Relaxed point defects in Cu2ZnSiSe2S2 (C2)

Each is one defect in a periodic cell, named by the atoms that it adds and removes. Nearby atoms may have rearranged, and its site needn't be the most stable one. Unless it was free, the lattice is the bulk crystal's, which may come from another functional.

Ta in place of one Cu atom (Cu11S12Se12Si6TaZn6, charge +4), relaxed in r2SCAN:
48
Lattice="3.6393 -8.0449 4.8307 3.6393 8.0449 4.8307 -4.7273 0 9.6497" pbc="T T T"
S 0.455 1.298 1.823
Cu 1.309 -2.551 3.443
Cu 1.33 2.622 3.41
Se -0.527 -1.227 4.179
Zn 3.665 0.084 5.009
Zn 3.489 5.192 4.952
Se 1.753 -3.908 5.413
Se 1.742 1.453 5.502
Cu -0.014 -0.02 6.201
S 4.17 -1.424 6.687
S -1.81 1.268 6.684
S 4.165 3.931 6.753
Si 2.461 -2.637 7.199
Si 2.426 2.75 7.276
S 0.723 -1.47 7.756
S 0.719 3.941 7.836
Cu 4.878 -0.026 8.308
Cu -1.08 2.655 8.286
Cu -1.038 -2.765 8.377
Se 3.169 -3.979 8.933
Se -2.89 -1.279 8.989
Se 3.113 1.438 9.023
Zn 1.421 -0.194 9.548
Zn 1.333 -5.43 9.632
Zn 1.273 5.314 9.66
Se -0.556 -4.004 10.344
Se 5.371 -1.27 10.298
Se -0.513 1.459 10.336
Cu 3.623 -2.79 10.983
Ta -2.376 0.016 10.996
Cu 3.604 2.71 10.997
S 1.868 -1.426 11.487
S 1.82 3.986 11.54
Si 0.059 -7.875 11.956
Si 0.246 -2.7 12.017
Si 5.955 -0.012 12.101
Si 0.144 2.843 12.222
S -1.538 -1.419 12.647
S 4.36 1.309 12.602
S -1.619 3.985 12.635
Cu 2.604 -0.013 13.076
Se 0.812 -3.905 13.859
Se 0.821 1.427 13.858
Zn -1.137 -5.286 14.303
Se 3.059 -1.236 15.131
Cu 1.276 -2.642 15.872
Cu 1.227 2.671 15.881
S 1.978 1.239 17.459

Ta in place of one Cu atom (Cu11S12Se12Si6TaZn6, charge +2, atomic moments summing to 1.4 μB), loosely relaxed in r2SCAN:
48
Lattice="3.6393 -8.0449 4.8307 3.6393 8.0449 4.8307 -4.7273 0 9.6497" pbc="T T T"
S 0.4 1.342 1.844
Cu 1.296 -2.611 3.445
Cu 1.33 2.611 3.444
Se -0.521 -1.226 4.159
Zn 3.565 5.253 4.884
Zn 3.673 0.016 4.974
Se 1.755 -3.903 5.451
Se 1.766 1.431 5.511
Cu -0.034 -0.02 6.191
S 4.193 -1.434 6.717
S -1.832 1.27 6.672
S 4.174 3.945 6.714
Si 2.472 -2.626 7.226
Si 2.452 2.757 7.261
S 0.753 -1.436 7.771
S 0.747 3.953 7.812
Cu -1.019 -2.722 8.326
Cu 4.917 -0.016 8.318
Cu -1.062 2.674 8.251
Se -2.894 -1.314 8.939
Se 3.154 -3.973 8.962
Se 3.14 1.44 9.009
Zn 1.281 -5.413 9.637
Zn 1.379 -0.135 9.593
Zn 1.276 5.314 9.664
Se -0.579 -3.948 10.334
Se 5.382 -1.269 10.311
Se -0.483 1.487 10.288
Cu 3.61 -2.762 10.989
Ta -2.392 0.014 11.003
Cu 3.614 2.696 10.999
S 1.845 -1.421 11.501
S 1.825 3.974 11.534
Si 0.072 -7.929 12.006
Si 0.189 -2.657 12.044
Si 5.964 0.03 12.087
Si 0.143 2.8 12.157
S 4.325 1.288 12.618
S -1.618 3.941 12.632
S -1.55 -1.433 12.72
Cu 2.568 -0.036 13.123
Se 0.814 -3.924 13.835
Se 0.797 1.421 13.848
Zn -1.127 -5.306 14.354
Se 3.047 -1.262 15.146
Cu 1.266 -2.704 15.864
Cu 1.245 2.668 15.858
S 2 1.255 17.454

Ta in place of one Cu atom (Cu11S12Se12Si6TaZn6), loosely relaxed in r2SCAN:
48
Lattice="3.6393 -8.0449 4.8307 3.6393 8.0449 4.8307 -4.7273 0 9.6497" pbc="T T T"
S 0.655 1.171 1.783
Cu 1.339 2.588 3.392
Cu 1.139 -2.743 3.573
Se -0.599 -1.227 4.191
Zn 3.607 5.215 4.83
Zn 3.668 0.175 5.123
Se 1.81 -3.992 5.545
Se 1.733 1.529 5.558
Cu -0.012 -0.025 6.196
S -1.801 1.242 6.732
S 4.191 3.948 6.704
S 4.222 -1.413 6.774
Si 2.494 -8.005 7.187
Si 2.493 -2.611 7.251
Si 2.439 2.818 7.297
S 0.777 -1.421 7.779
S 0.691 3.937 7.857
Cu -0.966 -2.821 8.241
Cu -1.231 2.737 8.343
Cu 5.002 -0.001 8.352
Se 3.199 -3.985 8.955
Se -2.84 -1.402 8.98
Se 3.219 1.492 8.985
Zn 1.374 -5.504 9.639
Zn 1.46 -0.042 9.598
Zn 1.166 5.364 9.646
Se -0.499 -4.108 10.177
Se 5.451 -1.315 10.306
Se -0.484 1.381 10.298
Cu 3.661 -2.795 10.992
Cu 3.603 2.666 11.065
Ta -2.049 -0.435 11.191
Si -0.158 -2.162 11.397
S 1.926 -1.421 11.386
S 1.776 3.943 11.446
Si 0.085 -7.948 12.049
Si 0.079 2.787 12.085
S 4.442 1.24 12.601
S -1.644 3.968 12.563
Cu 2.592 -0.024 13.034
S -1.831 -1.374 13.248
Se 0.688 -3.726 13.584
Se 0.799 1.443 13.803
Zn -0.926 -5.262 14.402
Se 2.984 -1.201 15.137
Cu 1.191 -2.764 15.689
Cu 1.271 2.658 15.842
S 2.046 1.294 17.482

Ta in place of one Cu atom (Cu11S12Se12Si6TaZn6, charge -2), loosely relaxed in r2SCAN:
48
Lattice="3.6393 -8.0449 4.8307 3.6393 8.0449 4.8307 -4.7273 0 9.6497" pbc="T T T"
Cu 1.392 -2.506 3.548
Cu 1.31 2.62 3.517
Se -0.563 -1.306 4.246
Se 2.008 -3.885 5.441
Se 1.835 1.42 5.581
Cu -0.032 0.006 6.194
S -1.838 1.299 6.624
S 4.221 -1.398 6.849
S 4.239 4.007 6.784
S 3.691 -6.624 6.867
Si 2.47 -2.619 7.216
Si 2.523 2.788 7.288
S 0.832 -1.35 7.798
S 0.83 4.01 7.774
Cu -1.028 2.783 8.137
Cu -0.967 -2.639 8.156
Cu 5.044 0.083 8.393
Se 3.068 -3.973 9.006
Se -2.797 -1.198 9.08
Se 3.25 1.534 9.051
Zn 1.169 -5.428 9.599
Zn 1.404 0.001 9.627
Zn 1.349 5.13 9.847
Se -0.412 1.505 10.102
Se -0.609 -3.873 10.268
Se 5.428 -1.271 10.362
Cu 3.611 -2.719 10.959
Cu 3.726 2.964 11.05
Ta -2.635 0.439 11.125
S 1.833 -1.393 11.45
S 1.812 3.919 11.622
Si 0.127 -2.591 12.008
Si 5.846 -0.022 12.237
Si -1.13 2.033 12.28
S -1.525 -1.298 12.602
S 4.163 1.266 12.615
S -1.657 4.101 12.701
Cu 2.388 -0.022 13.141
Se 0.873 -3.775 13.775
Se 0.613 1.45 13.81
Zn -0.025 -5.968 14.217
Zn -0.97 -0.137 14.635
Zn -0.986 5.311 14.566
Se 3.098 -1.301 15.081
Cu 1.234 2.703 15.775
Cu 1.261 -2.639 15.865
Si 3.745 0.025 16.818
S 2.097 1.283 17.346

Ta in place of one Cu atom (Cu11S12Se12Si6TaZn6, charge -4), loosely relaxed in r2SCAN:
48
Lattice="3.6393 -8.0449 4.8307 3.6393 8.0449 4.8307 -4.7273 0 9.6497" pbc="T T T"
Cu 1.477 2.644 3.213
S 2.286 -1.137 3.459
Cu 0.936 -2.909 3.768
Se -0.847 -1.411 4.329
Zn 3.478 -0.016 5.002
Zn 3.727 5.483 5.041
Se 1.926 -4.204 5.516
Se 1.688 1.549 5.505
Cu -0.079 -0.019 6.109
S 4.192 -1.424 6.747
S -1.858 1.219 6.762
S 4.138 3.937 6.763
Si 2.548 -2.748 7.17
Si 2.423 2.742 7.317
Si 2.584 -7.708 7.493
S 0.828 -1.565 7.555
S 0.698 3.943 7.773
Cu -0.807 -2.945 8.242
Cu -1.231 2.779 8.274
Cu 4.946 0.061 8.37
Se 3.248 -4.087 8.899
Se 2.983 1.32 8.971
Se -2.509 -1.549 9.289
Zn 0.747 -0.569 9.647
Zn 1.32 -5.582 9.652
Zn 0.961 5.265 9.726
Se -0.383 -4.027 10.307
Se -0.204 1.716 10.289
Se 5.587 -1.084 10.4
Cu 3.951 -2.78 10.82
S -3.455 1.364 11.04
Cu 3.553 2.571 10.96
Ta -1.638 -0.254 11.102
S 2.187 -1.492 11.294
S 1.802 3.963 11.501
Si 0.12 -2.089 11.638
Si 0.046 2.948 12.174
S 4.173 1.249 12.685
S -1.578 4.212 12.754
Cu 2.379 -0.04 12.977
Se 0.716 -3.628 13.587
Se 0.614 1.413 13.814
Zn -0.776 -5.401 14.249
Se 2.884 -1.146 15.095
Cu 1.255 2.765 15.718
Cu 1.221 -2.74 15.772
Si 3.652 -0.025 17.013
S 1.959 1.353 17.334

Ta in place of one Cu atom (Cu11S12Se12Si6TaZn6, charge -3, atomic moments summing to 0.6 μB), loosely relaxed in r2SCAN:
48
Lattice="3.6393 -8.0449 4.8307 3.6393 8.0449 4.8307 -4.7273 0 9.6497" pbc="T T T"
Cu 1.362 2.559 3.52
Cu 1.374 -2.515 3.554
Se -0.581 -1.289 4.231
Zn 3.742 -0.112 4.998
Se 1.994 -3.877 5.453
Se 1.834 1.432 5.607
Cu -0.043 0.012 6.188
S -1.857 1.3 6.605
S 4.216 -1.396 6.848
S 4.228 4.018 6.791
S 3.667 -6.618 6.87
Si 2.463 -2.614 7.225
Si 2.516 2.8 7.306
S 0.829 -1.336 7.799
S 0.82 4.021 7.779
Cu -1.03 2.771 8.132
Cu -0.99 -2.605 8.171
Cu 5.035 0.076 8.399
Se 3.088 -3.959 9.003
Se -2.8 -1.199 9.114
Se 3.255 1.545 9.065
Zn 1.185 -5.411 9.591
Zn 1.405 0.009 9.629
Zn 1.332 5.163 9.837
Se -0.377 1.53 10.099
Se -0.603 -3.859 10.269
Se 5.433 -1.268 10.363
Cu 3.614 -2.704 10.961
Ta -2.557 0.422 11.133
Cu 3.717 2.969 11.068
S 1.837 -1.383 11.451
S 1.811 3.96 11.613
Si 0.124 -2.578 12.022
Si 5.852 0.034 12.224
Si -1.144 2.024 12.299
S -1.535 -1.295 12.648
S 4.147 1.286 12.618
S -1.648 4.118 12.693
Cu 2.357 0.011 13.127
Se 0.847 -3.808 13.766
Se 0.612 1.474 13.832
Zn -0.034 -6.03 14.233
Zn -0.984 5.319 14.55
Se 3.064 -1.294 15.038
Cu 1.247 -2.655 15.842
Cu 1.239 2.729 15.791
Si 3.729 0.001 16.808
S 2.083 1.273 17.336

Ta in place of one Cu atom (Cu11S12Se12Si6TaZn6, charge -1, atomic moments summing to 1.8 μB), loosely relaxed in r2SCAN:
48
Lattice="3.6393 -8.0449 4.8307 3.6393 8.0449 4.8307 -4.7273 0 9.6497" pbc="T T T"
S 0.68 1.124 1.777
Si -1.107 0.038 2.387
Cu 1.339 2.582 3.358
Cu 1.113 -2.773 3.531
S 2.791 -1.376 3.82
Se -0.628 -1.251 4.214
Zn 3.66 0.165 5.178
Se 1.801 -4.023 5.56
Se 1.732 1.555 5.559
Cu -0.005 -0.017 6.18
S -1.802 1.26 6.704
S 4.193 3.952 6.671
S 4.244 -1.418 6.847
Si 2.497 -2.618 7.25
Si 2.433 2.842 7.285
S 0.771 -1.436 7.758
S 0.701 3.985 7.832
Cu -1.003 -2.802 8.211
Cu -1.234 2.799 8.28
Cu 5.01 0.05 8.39
Se 3.201 -4.002 8.948
Se -2.811 -1.32 8.928
Se 3.159 1.479 8.977
Zn 1.345 -5.491 9.619
Zn 1.328 -0.047 9.6
Zn 1.141 5.36 9.667
Se -0.486 -4.068 10.158
Se -0.59 1.424 10.226
Se 5.511 -1.284 10.309
Cu 3.716 -2.766 10.938
Cu 3.594 2.636 11.061
Ta -1.938 -0.557 11.301
S 1.986 -1.404 11.352
S 1.765 3.918 11.438
Si -0.05 -2.243 11.6
Si 0.097 -7.952 12.042
Si 0.071 2.738 12.033
S 4.452 1.224 12.595
S -1.628 3.945 12.555
Cu 2.599 -0.029 13.026
Se 0.661 -3.702 13.575
Se 0.779 1.413 13.774
Zn -0.959 -5.304 14.431
Zn -1.038 5.28 14.429
Se 2.968 -1.199 15.131
Cu 1.185 -2.757 15.711
Cu 1.292 2.668 15.789
S 2.055 1.317 17.453

Ta in place of one Cu atom (Cu11S12Se12Si6TaZn6, charge +1, atomic moments summing to 1.9 μB), loosely relaxed in r2SCAN:
48
Lattice="3.6393 -8.0449 4.8307 3.6393 8.0449 4.8307 -4.7273 0 9.6497" pbc="T T T"
S 0.193 1.477 1.883
Cu 1.325 -2.568 3.426
Cu 1.358 2.593 3.45
Se -0.531 -1.236 4.162
Zn 3.68 -0.054 4.906
Zn 3.645 5.274 4.867
Se 1.747 -3.871 5.443
Se 1.795 1.403 5.51
Cu -0.021 -0.034 6.202
S 4.202 -1.452 6.712
S -1.818 1.255 6.694
S 4.189 3.953 6.721
Si 2.48 -2.633 7.235
Si 2.477 2.746 7.256
S 0.781 -1.429 7.799
S 0.758 3.922 7.812
Cu -0.995 -2.728 8.312
Cu 4.937 -0.036 8.309
Cu -1.027 2.622 8.31
Se 3.149 -3.982 8.975
Se -2.819 -1.293 9.002
Se 3.178 1.435 9
Zn 1.395 -0.115 9.643
Zn 1.279 -5.441 9.655
Zn 1.293 5.272 9.677
Se -0.559 -3.954 10.335
Se 5.398 -1.293 10.312
Se -0.465 1.4 10.323
Cu 3.63 -2.779 10.996
Cu 3.647 2.685 11.007
Ta -2.59 0.189 11.112
S 1.872 -1.448 11.518
S 1.839 3.945 11.542
Si 0.104 -7.969 12.057
Si 0.193 -2.662 12.067
Si 5.914 0.022 12.103
Si 0.151 2.752 12.127
S -1.523 -1.405 12.642
S -1.588 3.922 12.646
S 4.26 1.259 12.652
Cu 2.528 -0.081 13.177
Se 0.823 -3.967 13.845
Se 0.789 1.416 13.869
Zn -1.142 -5.306 14.323
Se 3.073 -1.302 15.188
Cu 1.27 -2.742 15.871
Cu 1.262 2.677 15.864
S 2.014 1.235 17.444

Ta in place of one Cu atom (Cu11S12Se12Si6TaZn6, charge +3, atomic moments summing to 0.7 μB), loosely relaxed in r2SCAN:
48
Lattice="3.6393 -8.0449 4.8307 3.6393 8.0449 4.8307 -4.7273 0 9.6497" pbc="T T T"
S 0.408 1.301 1.801
Cu 1.324 -2.547 3.42
Cu 1.332 2.58 3.396
Se -0.522 -1.226 4.167
Zn 3.515 5.207 4.914
Zn 3.673 0.058 5.003
Se 1.752 -3.883 5.413
Se 1.753 1.443 5.508
Cu -0.029 -0.021 6.196
S 4.183 -1.426 6.707
S -1.821 1.272 6.681
S 4.171 3.944 6.735
Si 2.468 -2.628 7.207
Si 2.444 2.752 7.272
S 0.745 -1.446 7.768
S 0.733 3.939 7.836
Cu 4.896 -0.021 8.323
Cu -1.069 2.655 8.287
Cu -1.042 -2.711 8.376
Se 3.168 -3.992 8.93
Se -2.932 -1.275 8.988
Se 3.142 1.45 9.024
Zn 1.308 -5.433 9.622
Zn 1.419 -0.161 9.569
Zn 1.274 5.317 9.672
Se -0.563 -3.975 10.337
Se 5.364 -1.284 10.307
Se -0.486 1.446 10.332
Cu 3.612 -2.805 10.984
Ta -2.384 0.029 11.009
Cu 3.608 2.736 10.995
S 1.868 -1.428 11.489
S 1.819 3.998 11.56
Si 0.07 -7.907 11.987
Si 0.231 -2.685 12.026
Si 5.945 -0.003 12.092
Si 0.143 2.819 12.191
S 4.334 1.297 12.593
S -1.624 3.951 12.628
S -1.514 -1.399 12.671
Cu 2.583 -0.031 13.11
Se 0.814 -3.92 13.853
Se 0.811 1.422 13.856
Zn -1.147 -5.292 14.308
Se 3.054 -1.253 15.145
Cu 1.268 -2.675 15.87
Cu 1.236 2.671 15.869
S 1.985 1.241 17.45

Cr in place of one Cu atom (CrCu11S12Se12Si6Zn6, charge +3, atomic moments summing to 1.6 μB), loosely relaxed in r2SCAN:
48
Lattice="3.6393 -8.0449 4.8307 3.6393 8.0449 4.8307 -4.7273 0 9.6497" pbc="T T T"
S 0.377 1.355 1.783
Cu 1.336 -2.559 3.424
Cu 1.323 2.58 3.409
Se -0.514 -1.22 4.16
Zn 3.669 0.004 4.928
Zn 3.594 5.286 4.866
Se 1.731 -3.882 5.421
Se 1.764 1.426 5.505
Cu -0.047 -0.012 6.215
S 4.19 -1.431 6.696
S -1.832 1.292 6.68
S 4.177 3.969 6.713
Si 2.47 -2.635 7.21
Si 2.464 2.76 7.253
S 0.765 -1.432 7.785
S 0.744 3.942 7.822
Cu -1.056 -2.678 8.315
Cu 4.929 -0.023 8.293
Cu -1.039 2.64 8.308
Se 3.167 -3.979 8.947
Se -2.874 -1.248 9.011
Se 3.143 1.431 8.999
Zn 1.288 -5.415 9.623
Zn 1.338 -0.104 9.634
Zn 1.279 5.309 9.669
Se -0.566 -3.941 10.311
Se 5.374 -1.277 10.303
Se -0.551 1.405 10.327
Cu 3.622 -2.778 10.987
Cu 3.614 2.698 10.989
Cr -2.462 0.021 11.14
S 1.865 -1.435 11.511
S 1.811 3.956 11.535
Si 0.084 -7.935 12.057
Si 0.206 -2.671 12.051
Si 5.995 0.045 12.065
Si 0.12 2.752 12.121
S 4.335 1.287 12.61
S -1.611 3.931 12.63
S -1.494 -1.441 12.679
Cu 2.58 -0.037 13.144
Se 0.811 -3.963 13.844
Se 0.805 1.421 13.85
Zn -1.162 -5.32 14.353
Se 3.062 -1.261 15.177
Cu 1.248 2.701 15.838
Cu 1.259 -2.705 15.854
S 1.988 1.27 17.429

Cr in place of one Cu atom (CrCu11S12Se12Si6Zn6, charge +1, atomic moments summing to 3.3 μB), relaxed in r2SCAN:
48
Lattice="3.6393 -8.0449 4.8307 3.6393 8.0449 4.8307 -4.7273 0 9.6497" pbc="T T T"
S 0.372 1.405 1.771
Cu 1.326 -2.571 3.421
Cu 1.308 2.594 3.436
Se -0.508 -1.196 4.127
Zn 3.599 5.277 4.844
Se 1.725 -3.863 5.45
Se 1.788 1.418 5.495
Cu -0.027 -0.023 6.195
S 4.189 -1.433 6.706
S -1.831 1.257 6.693
S 4.175 3.963 6.705
Si 2.461 -2.609 7.234
Si 2.468 2.753 7.249
S 0.752 -1.415 7.801
S 0.75 3.93 7.802
Cu -1.052 -2.696 8.32
Cu 4.924 -0.017 8.306
Cu -1.026 2.613 8.319
Se 3.145 -3.967 8.965
Se -2.897 -1.289 8.992
Se 3.136 1.431 9
Zn 1.288 -5.439 9.646
Zn 1.283 5.315 9.643
Zn 1.301 -0.072 9.655
Se -0.554 -3.951 10.318
Se 5.392 -1.265 10.304
Se -0.563 1.424 10.365
Cu 3.63 -2.762 10.987
Cu 3.605 2.698 10.994
Cr -2.519 -0.023 11.193
S 1.871 -1.431 11.506
S 1.81 3.977 11.524
Si 0.221 -2.68 12.049
Si 6.012 0.084 12.038
Si 0.085 -7.96 12.066
Si 0.12 2.775 12.103
S 4.336 1.289 12.606
S -1.624 3.928 12.629
S -1.469 -1.484 12.687
Cu 2.578 -0.035 13.139
Se 0.828 -3.965 13.834
Se 0.805 1.44 13.835
Zn -1.166 -5.289 14.337
Zn -1.033 -0.019 14.551
Se 3.063 -1.261 15.161
Cu 1.25 2.689 15.841
Cu 1.266 -2.711 15.853
S 1.998 1.262 17.43

Cr in place of one Cu atom (CrCu11S12Se12Si6Zn6, charge -1, atomic moments summing to 3.2 μB), loosely relaxed in r2SCAN:
48
Lattice="3.6393 -8.0449 4.8307 3.6393 8.0449 4.8307 -4.7273 0 9.6497" pbc="T T T"
S 0.354 1.4 1.832
Cu 1.284 -2.615 3.388
Cu 1.354 2.618 3.451
Se -0.52 -1.22 4.128
Zn 3.547 -5.354 4.724
Zn 3.637 5.302 4.87
Se 1.73 -3.863 5.473
Se 1.817 1.411 5.486
Cu -0.012 -0.019 6.164
S -1.777 1.314 6.6
S 4.202 -1.403 6.714
S 4.156 3.94 6.703
Si 2.468 -2.584 7.233
Si -3.501 0.043 7.239
Si 2.46 2.733 7.253
S 0.741 -1.404 7.79
S 0.751 3.923 7.797
Cu -1.062 -2.687 8.328
Cu 4.94 0.003 8.321
Cu -1.037 2.599 8.286
Se 3.162 -3.923 8.955
Se 3.119 1.421 9.013
Se -2.86 -1.363 9.171
Zn 1.325 -5.409 9.621
Zn 1.248 5.339 9.622
Zn 1.268 -0.062 9.653
Se -0.543 -3.966 10.32
Se 5.395 -1.256 10.321
Se -0.565 1.426 10.346
Cu 3.634 -2.75 11.003
Cu 3.601 2.704 11.002
Cr -2.498 -0.052 11.277
S 1.824 -1.46 11.473
S 1.806 4.002 11.505
Si 0.17 -2.689 12.082
Si 6.024 0.104 12.055
Si 0.109 2.793 12.06
S 4.319 1.285 12.61
S -1.614 3.963 12.621
S -1.475 -1.519 12.796
Cu 2.536 -0.041 13.072
Se 0.813 -4.009 13.836
Se 0.818 1.472 13.798
Zn -0.989 -0.004 14.525
Se 3.029 -1.276 15.051
Cu 1.259 -2.7 15.819
Cu 1.246 2.687 15.835
S 1.983 1.289 17.425

Cr in place of one Cu atom (CrCu11S12Se12Si6Zn6, charge -3, atomic moments summing to 3.3 μB), loosely relaxed in r2SCAN:
48
Lattice="3.6393 -8.0449 4.8307 3.6393 8.0449 4.8307 -4.7273 0 9.6497" pbc="T T T"
S 0.426 1.535 1.816
Si -0.03 -0.616 2.18
Cu 1.19 -2.588 3.348
Cu 1.274 2.694 3.525
Se -0.662 -1.311 4.302
Zn 3.501 -5.343 4.778
Zn 3.577 -0.023 4.89
Se 1.68 -3.853 5.486
Se 1.756 1.446 5.513
Cu -0.029 0.007 6.203
S 4.363 3.96 6.569
S 4.131 -1.391 6.747
S -1.878 1.279 6.653
Si 2.429 -2.619 7.254
Si 2.441 2.906 7.292
S 0.734 -1.401 7.818
S 0.435 3.973 7.893
Cu -1.076 -2.719 8.264
Cu 4.945 -0.053 8.42
Cu -1.214 2.559 8.38
Se -2.891 -1.271 8.917
Se 3.112 -3.887 9.032
Se 3.139 1.42 9.044
Zn 1.223 -5.507 9.477
Zn 1.089 5.311 9.629
Zn 1.333 -0.052 9.669
Se -0.5 -3.917 10.289
Se 5.523 -1.338 10.379
Se -0.622 1.323 10.351
Cu 3.618 -2.666 11.057
Cu 3.539 2.682 11.108
Cr -2.586 -0.079 11.188
S 1.832 -1.367 11.542
S 1.707 3.976 11.474
Si 0.071 -7.966 12.034
Si 0.159 -2.615 12.054
Si 0.056 2.732 12.074
S 4.362 1.268 12.586
S -1.663 3.93 12.561
S -1.531 -1.465 12.741
Cu 2.572 0.1 13.103
Se 0.694 -3.947 13.832
Se 0.7 1.423 13.838
Zn -1.087 5.236 14.398
Se 2.936 -1.202 15.143
Cu 1.18 -2.683 15.821
Cu 1.389 2.651 15.798
S 1.986 1.25 17.444

Cr in place of one Cu atom (CrCu11S12Se12Si6Zn6, charge -2, atomic moments summing to 3.9 μB), relaxed in r2SCAN:
48
Lattice="3.6393 -8.0449 4.8307 3.6393 8.0449 4.8307 -4.7273 0 9.6497" pbc="T T T"
S 0.355 1.445 1.883
Si -0.013 -0.807 2.043
Cu 1.149 -2.644 3.466
Cu 1.282 2.681 3.503
Se -0.63 -1.217 4.298
Zn 3.562 -5.405 4.823
Zn 3.552 5.313 4.807
Zn 3.597 -0.02 4.864
Se 1.717 -3.894 5.492
Se 1.716 1.424 5.51
Cu -0.075 0.012 6.274
S -1.893 1.32 6.643
S 4.132 -1.402 6.707
S 4.121 3.899 6.692
Si 2.434 -2.625 7.247
Si 2.434 2.714 7.269
S 0.748 -1.397 7.839
S 0.723 3.93 7.796
Cu -1.075 -2.671 8.31
Cu 4.931 -0.016 8.311
Cu -1.08 2.639 8.277
Se -2.903 -1.221 8.912
Se 3.075 -3.926 9.01
Se 3.16 1.465 9.045
Zn 1.137 -5.489 9.465
Zn 1.209 5.334 9.637
Zn 1.374 -0.084 9.697
Se -0.604 -3.906 10.335
Se 5.371 -1.271 10.292
Se -0.489 1.434 10.289
Cu 3.613 -2.71 11.016
Cu 3.542 2.721 11.149
Cr -2.453 0.07 11.168
S 1.74 4.016 11.521
S 1.819 -1.428 11.571
Si 0.071 -7.956 12.007
Si 0.13 -2.641 12.099
Si 0.074 2.78 12.064
S 4.31 1.253 12.586
S -1.652 3.947 12.598
S -1.548 -1.496 12.747
Cu 2.528 0.077 13.109
Se 0.77 -3.98 13.843
Se 0.694 1.463 13.831
Se 2.969 -1.229 15.115
Cu 1.206 -2.683 15.836
Cu 1.238 2.685 15.836
S 1.996 1.275 17.43

Cr in place of one Cu atom (CrCu11S12Se12Si6Zn6, charge +2, atomic moments summing to 2.5 μB), relaxed in r2SCAN:
48
Lattice="3.6393 -8.0449 4.8307 3.6393 8.0449 4.8307 -4.7273 0 9.6497" pbc="T T T"
S 0.373 1.363 1.756
Cu 1.337 -2.546 3.42
Cu 1.316 2.563 3.394
Se -0.514 -1.208 4.146
Zn 3.689 0.003 4.932
Zn 3.591 5.283 4.868
Se 1.724 -3.865 5.431
Se 1.777 1.426 5.5
Cu -0.032 -0.016 6.203
S 4.191 -1.438 6.702
S -1.828 1.271 6.697
S 4.175 3.966 6.714
Si 2.467 -2.617 7.223
Si 2.463 2.756 7.255
S 0.749 -1.437 7.789
S 0.747 3.943 7.814
Cu -1.075 -2.697 8.335
Cu 4.912 -0.021 8.306
Cu -1.032 2.645 8.315
Se 3.161 -3.995 8.943
Se -2.876 -1.249 9.019
Se 3.134 1.432 9.006
Zn 1.288 -5.438 9.644
Zn 1.335 -0.109 9.628
Zn 1.279 5.313 9.662
Se -0.557 -3.953 10.322
Se 5.379 -1.27 10.304
Se -0.548 1.408 10.329
Cu 3.627 -2.782 10.975
Cu 3.612 2.702 10.993
Cr -2.468 0.027 11.149
S 1.877 -1.43 11.504
S 1.805 3.961 11.537
Si 0.214 -2.664 12.039
Si 0.081 -7.934 12.06
Si 5.994 0.054 12.056
Si 0.116 2.759 12.125
S 4.335 1.288 12.606
S -1.619 3.93 12.637
S -1.486 -1.439 12.678
Cu 2.587 -0.045 13.145
Se 0.814 -3.944 13.832
Se 0.811 1.427 13.846
Zn -1.169 -5.29 14.323
Se 3.065 -1.264 15.181
Cu 1.244 2.694 15.846
Cu 1.27 -2.716 15.856
S 1.986 1.259 17.432
